Relaxed structures from a DFT study of rock-salt MgO; (001) film at -1% biaxial strain

They can include metastable forms, forms that only their symmetry keeps from distorting, and reference structures, such as a clean host or a free molecule. Many lattices were held, and may come from another functional. Learned potentials proposed many of the starting structures, and made any amorphous part.

A crystal, started in the rock salt structure (MgO), relaxed in PBEsol while clamped as a (001) film:
{"group": "I4/mmm", "cell": {"a": 2.948, "c": 4.237}, "sites": [["Mg", "2a", 0, 0, 0], ["O", "2b", 0, 0, 0.5]]}

A crystal, started in the rock salt structure (MgO), relaxed in r2SCAN+rVV10 while clamped as a (001) film:
{"group": "I4/mmm", "cell": {"a": 2.931, "c": 4.212}, "sites": [["Mg", "2a", 0, 0, 0], ["O", "2b", 0, 0, 0.5]]}

A crystal, started in the rock salt structure (MgO), relaxed in LDA while clamped as a (001) film:
{"group": "I4/mmm", "cell": {"a": 2.913, "c": 4.186}, "sites": [["Mg", "2a", 0, 0, 0], ["O", "2b", 0, 0, 0.5]]}
